Relaxed crystal structures

Li3CoMn2O6 (C2), relaxed in r2SCAN+U:
{"group": "C2", "cell": {"a": 5.184, "b": 8.634, "c": 5.141, "beta": 111.92}, "sites": [["Li", "2a", 0, 0, 0], ["Li", "2a", 0, 0.3305, 0], ["Li", "2a", 0, 0.6683, 0], ["Co", "2b", 0, 0.499, 0.5], ["Mn", "2b", 0, 0.1706, 0.5], ["Mn", "2b", 0, 0.8379, 0.5], ["O", "4c", 0.2212, 0.0048, 0.7291], ["O", "4c", 0.2327, 0.3213, 0.7417], ["O", "4c", 0.2407, 0.1764, 0.288]]}

Li3Ni2CoO6 (C2/m), relaxed in r2SCAN+U:
{"group": "C2/m", "cell": {"a": 5.02, "b": 8.555, "c": 5.013, "beta": 110.48}, "sites": [["Li", "2c", 0, 0, 0.5], ["Li", "4h", 0, 0.3348, 0.5], ["Co", "2b", 0, 0.5, 0], ["Ni", "4g", 0, 0.1696, 0], ["O", "4i", 0.2561, 0, 0.213], ["O", "8j", 0.2284, 0.3411, 0.2301]]}

Mg2Ni3CoO6 (C2/m), relaxed in r2SCAN+U:
{"group": "C2/m", "cell": {"a": 5.165, "b": 8.943, "c": 5.12, "beta": 109.66}, "sites": [["Ni", "2c", 0, 0, 0.5], ["Ni", "4h", 0, 0.3341, 0.5], ["Co", "2b", 0, 0.5, 0], ["Mg", "4g", 0, 0.1667, 0], ["O", "4i", 0.2459, 0, 0.2493], ["O", "8j", 0.2517, 0.3315, 0.2495]]}

Mg2CoFe3O6 (C2/m), relaxed in r2SCAN+U:
{"group": "C2/m", "cell": {"a": 5.168, "b": 9.197, "c": 5.2, "beta": 106.36}, "sites": [["Fe", "2c", 0, 0, 0.5], ["Fe", "4h", 0, 0.3353, 0.5], ["Co", "2b", 0, 0.5, 0], ["Mg", "4g", 0, 0.167, 0], ["O", "4i", 0.227, 0, 0.2392], ["O", "8j", 0.2332, 0.3311, 0.239]]}

Li2CoFe3O6 (C2/m), relaxed in r2SCAN+U:
{"group": "C2/m", "cell": {"a": 5.192, "b": 8.926, "c": 5.206, "beta": 110.95}, "sites": [["Fe", "2c", 0, 0, 0.5], ["Fe", "4h", 0, 0.333, 0.5], ["Co", "2b", 0, 0.5, 0], ["Li", "4g", 0, 0.1658, 0], ["O", "4i", 0.2709, 0, 0.2556], ["O", "8j", 0.2444, 0.3287, 0.2666]]}

Mg2CoMn3O6 (C2/m), relaxed in r2SCAN+U:
{"group": "C2/m", "cell": {"a": 5.308, "b": 9.149, "c": 5.334, "beta": 109.29}, "sites": [["Mn", "2c", 0, 0, 0.5], ["Mn", "4h", 0, 0.3351, 0.5], ["Co", "2b", 0, 0.5, 0], ["Mg", "4g", 0, 0.1668, 0], ["O", "4i", 0.2401, 0, 0.2365], ["O", "8j", 0.2479, 0.331, 0.2368]]}

Li2CoFe3O6 (P1), relaxed in r2SCAN+U:
{"group": "P1", "cell": {"a": 5.097, "b": 5.131, "c": 5.221, "alpha": 100.29, "beta": 101.75, "gamma": 118.38}, "sites": [["Li", "1a", 0, 0, 0], ["Li", "1a", 0.1635, 0.8385, 0.4866], ["Co", "1a", 0.3262, 0.677, 0.9833], ["Fe", "1a", 0.5044, 0.5244, 0.4851], ["Fe", "1a", 0.6689, 0.3327, 0.9837], ["Fe", "1a", 0.8373, 0.1622, 0.4897], ["O", "1a", 0.0903, 0.4263, 0.2306], ["O", "1a", 0.2699, 0.2731, 0.7204], ["O", "1a", 0.4441, 0.1156, 0.2301], ["O", "1a", 0.5778, 0.9219, 0.739], ["O", "1a", 0.736, 0.7285, 0.2397], ["O", "1a", 0.8921, 0.5796, 0.7481]]}

Li2CoFe3O6 (C2), relaxed in r2SCAN+U:
{"group": "C2", "cell": {"a": 5.189, "b": 8.845, "c": 5.149, "beta": 110.17}, "sites": [["Co", "2b", 0, 0, 0.5], ["Fe", "2b", 0, 0.3269, 0.5], ["Fe", "2b", 0, 0.6724, 0.5], ["Fe", "2a", 0, 0.5025, 0], ["Li", "2a", 0, 0.1643, 0], ["Li", "2a", 0, 0.8366, 0], ["O", "4c", 0.2672, 0.9947, 0.2487], ["O", "4c", 0.2331, 0.3379, 0.2558], ["O", "4c", 0.2528, 0.6646, 0.2483]]}
